Relaxed surfaces of ZnMgLi3 (R3m)

Miller indices refer to the conventional cell with roughly a = 4.7 Å, c = 14.3 Å. A slab's termination, or an adsorbate's site, needn't be the most stable one. Unless it was free, the lattice is the bulk crystal's, which may come from another functional.

A (10-11) slab (12 Li, 4 Mg and 4 Zn atoms), relaxed in r2SCAN with the first 8 atoms held:
20
Lattice="4.6345 0 0 -2.3173 4.8206 0 0 0 29.0198" pbc="T T F"
Li 0 1.673 11.826
Mg 2.317 3.818 12.599
Zn 2.317 1.052 13.398
Li 0 3.277 14.148
Li 0 0.77 14.872
Li 2.317 2.787 15.682
Mg 2.317 0.112 16.455
Zn 0 2.166 17.254
Li 2.317 3.862 7.048
Li 2.317 0.737 8.034
Mg 0 2.675 8.684
Zn 2.317 4.772 9.56
Li 2.317 2.185 10.333
Li 0 4.475 10.993
Li 2.317 4.435 18.096
Li 2.317 1.784 18.737
Li 0 3.874 19.493
Mg 0 1.319 20.673
Zn 2.317 3.219 20.903
Li 0 4.497 22.121

A (10-11) slab (24 Li, 8 Mg and 8 Zn atoms), relaxed in r2SCAN with the first 18 atoms held:
40
Lattice="4.6345 0 0 0 9.6413 0 0 0 29.7438" pbc="T T F"
Li 0 1.673 11.826
Li 2.317 6.493 11.826
Mg 2.317 3.818 12.599
Mg 0 8.639 12.599
Zn 2.317 1.052 13.398
Zn 0 5.873 13.398
Li 0 3.277 14.148
Li 2.317 8.097 14.148
Li 0 0.77 14.872
Li 2.317 5.591 14.872
Li 2.317 2.787 15.682
Li 0 7.607 15.682
Mg 2.317 0.112 16.455
Mg 0 4.932 16.455
Zn 0 2.166 17.254
Zn 2.317 6.987 17.254
Li 2.317 4.39 18.004
Li 0 9.211 18.004
Li 0 8.686 7.078
Li 0 5.516 7.892
Li 2.317 0.792 8.024
Mg 2.317 7.533 8.702
Mg 0 2.713 8.781
Zn 2.317 4.714 9.519
Zn 0 9.622 9.558
Li 0 6.998 10.269
Li 2.317 2.154 10.37
Li 0 4.504 10.993
Li 2.317 9.284 11.01
Li 2.317 1.814 18.657
Li 0 6.697 18.714
Li 0 3.924 19.38
Li 2.317 8.841 19.745
Mg 2.317 6.049 20.33
Mg 0 1.333 20.439
Zn 2.317 3.286 20.753
Zn 0 8.02 21.041
Li 0 4.727 21.992
Li 2.317 1.03 22.234
Li 2.317 7.649 22.671

A (0001) slab (9 Li, 3 Mg and 3 Zn atoms), relaxed in r2SCAN with the first 5 atoms held:
15
Lattice="4.6345 0 0 -2.3173 4.0136 0 0 0 27.3175" pbc="T T F"
Li 0 2.676 11.791
Mg 0 0 12.742
Li 2.317 1.338 13.814
Zn 0 2.676 14.494
Li 0 0 15.526
Li 0 0 7.132
Mg 2.317 1.338 8.444
Li 0 2.676 9.107
Zn 0 0 9.887
Li 2.317 1.338 11.074
Li 2.317 1.338 16.278
Mg 0 2.676 17.38
Li 0 0 18.655
Zn 2.317 1.338 18.826
Li 0 2.676 20.23

A (01-12) slab (15 Li, 5 Mg and 5 Zn atoms), relaxed in r2SCAN with the first 11 atoms held:
25
Lattice="4.6345 0 0 0 5.3487 0 0 0 31.0135" pbc="T T F"
Zn 2.317 4.618 11.987
Li 0 3.36 12.805
Mg 2.317 1.763 13.428
Li 0 0.27 14.111
Li 2.317 4.174 14.821
Zn 0 2.61 15.463
Li 2.317 1.352 16.281
Mg 0 5.103 16.903
Li 2.317 3.611 17.586
Li 0 2.166 18.296
Zn 2.317 0.603 18.938
Li 0 4.784 7.105
Li 2.317 2.373 7.708
Zn 0 1.353 8.901
Li 2.317 5.238 9.141
Mg 0 3.838 10
Li 2.317 2.208 10.581
Li 0 0.842 11.472
Li 0 4.596 19.698
Mg 2.317 3.085 20.481
Li 0 1.49 20.815
Li 2.317 0.228 21.805
Zn 0 3.769 22.212
Mg 0 0.918 23.546
Li 2.317 3.231 23.593

A (10-14) slab (18 Li, 6 Mg and 6 Zn atoms), relaxed in r2SCAN with the first 12 atoms held:
30
Lattice="4.6345 0 0 0 7.0772 0 0 0 29.496" pbc="T T F"
Li 2.317 1.224 11.83
Zn 0 6.028 12.413
Mg 2.317 3.87 12.862
Li 0 1.65 13.383
Li 2.317 6.594 13.803
Li 0 4.259 14.457
Zn 2.317 1.986 15.039
Mg 0 6.905 15.489
Li 2.317 4.684 16.01
Li 0 2.552 16.429
Li 2.317 0.217 17.083
Zn 0 5.021 17.666
Mg 2.317 4.921 7.725
Zn 0 6.582 7.659
Li 0 2.67 7.87
Li 2.317 0.775 8.255
Li 0 4.901 9.484
Zn 2.317 3.005 9.84
Mg 0 0.826 10.162
Li 2.317 5.777 10.722
Li 0 3.411 11.346
Mg 2.317 2.867 18.077
Li 0 0.612 18.602
Li 2.317 5.545 19.084
Li 0 3.191 19.643
Zn 2.317 1.002 20.204
Mg 0 5.871 20.711
Li 2.317 3.581 21.385
Li 0 1.522 21.783
Li 2.317 6.636 22.437

A (20-25) slab (21 Li, 7 Mg and 7 Zn atoms), relaxed in r2SCAN with the first 15 atoms held:
35
Lattice="4.6345 0 0 -2.3173 11.4255 0 0 0 24.2255" pbc="T T F"
Li 2.317 9.256 10.414
Li 2.317 0.002 10.496
Mg 0 2.282 10.499
Li 0 6.833 10.513
Zn 2.317 4.486 10.558
Li 0 4.718 12.041
Li 2.317 2.295 12.14
Li 2.317 6.889 12.123
Mg 0 9.17 12.126
Zn 2.317 11.374 12.185
Li 2.317 0.18 13.668
Li 0 2.352 13.75
Mg 2.317 4.632 13.753
Zn 0 6.836 13.812
Li 2.317 9.183 13.767
Li 2.321 3.898 6.626
Li 0 7.112 6.895
Li 2.319 9.297 7.166
Mg 2.317 0.168 7.257
Zn 0 2.017 7.523
Li -0.001 4.561 8.695
Li 2.318 2.495 8.836
Mg 2.318 6.739 8.78
Zn 0.004 9.058 8.846
Li 2.317 11.305 8.968
Li 0 9.286 15.225
Li 2.318 6.931 15.346
Mg -0.002 0.166 15.394
Zn 2.313 2.289 15.519
Li 0.001 4.669 15.482
Zn 2.318 9.14 16.698
Mg -0.001 7.337 17.093
Li -0.003 2.398 17.184
Li 2.315 4.7 17.27
Li -0.002 11.13 17.291

A (01-15) slab (18 Li, 6 Mg and 6 Zn atoms), relaxed in r2SCAN with the first 10 atoms held:
30
Lattice="4.6345 0 0 2.3173 8.1361 0 0 0 25.9456" pbc="T T F"
Zn 2.317 1.5 11.729
Li 4.635 3.187 11.816
Li 2.317 4.798 11.792
Mg 4.635 6.439 11.812
Li 4.635 0.013 11.932
Zn 2.317 6.336 14.014
Li 4.635 1.498 14.076
Mg 2.317 3.139 14.096
Li 4.635 8.024 14.101
Li 4.635 4.849 14.216
Li 4.635 6.649 6.762
Li 2.317 1.479 7.093
Li 4.635 3.241 7.154
Mg 2.317 5.083 7.466
Zn 2.317 7.968 7.517
Li 4.635 7.93 9.313
Zn 4.635 4.863 9.371
Mg 4.635 1.593 9.576
Li 2.317 3.252 9.568
Li 2.317 6.474 9.773
Li 4.635 6.321 16.138
Zn 4.635 3.103 16.23
Mg 2.317 7.936 16.396
Li 2.317 4.736 16.538
Li 2.317 1.711 16.62
Zn 4.635 7.84 18.27
Mg 4.635 4.788 18.494
Li 4.635 1.457 18.627
Li 2.317 2.981 19.233
Li 2.317 6.615 19.178

A (01-18) slab (21 Li, 7 Mg and 7 Zn atoms), relaxed in r2SCAN with the first 13 atoms held:
35
Lattice="4.6345 0 0 0 11.662 0 0 0 25.1861" pbc="T T F"
Mg 2.317 10.319 10.689
Li 0 0.311 11.141
Zn 2.317 1.809 11.234
Li 0 3.446 11.65
Li 2.317 5.03 11.942
Mg 0 6.636 12.283
Li 2.317 8.289 12.735
Zn 0 9.787 12.828
Li 2.317 11.425 13.244
Li 0 1.347 13.536
Mg 2.317 2.952 13.877
Li 0 4.605 14.329
Zn 2.317 6.103 14.422
Li 0 4.36 7.093
Li 0 7.916 7.246
Mg 2.317 6.259 7.763
Zn 2.317 9.015 8.332
Li 0 10.689 8.352
Li 2.317 0.726 8.549
Mg 0 2.304 9.25
Li 2.317 3.958 9.415
Zn 0 5.554 9.559
Li 0 8.545 10.075
Li 2.317 7.092 10.291
Li 2.317 9.339 14.868
Li 0 7.743 14.967
Mg 0 10.892 15.529
Zn 0 2.467 15.835
Li 2.317 0.99 16.023
Li 2.317 3.847 16.593
Li 0 5.464 16.901
Mg 2.317 7.409 16.937
Zn 2.317 10.31 17.231
Li 0 0.704 18.027
Li 0 9.068 17.976
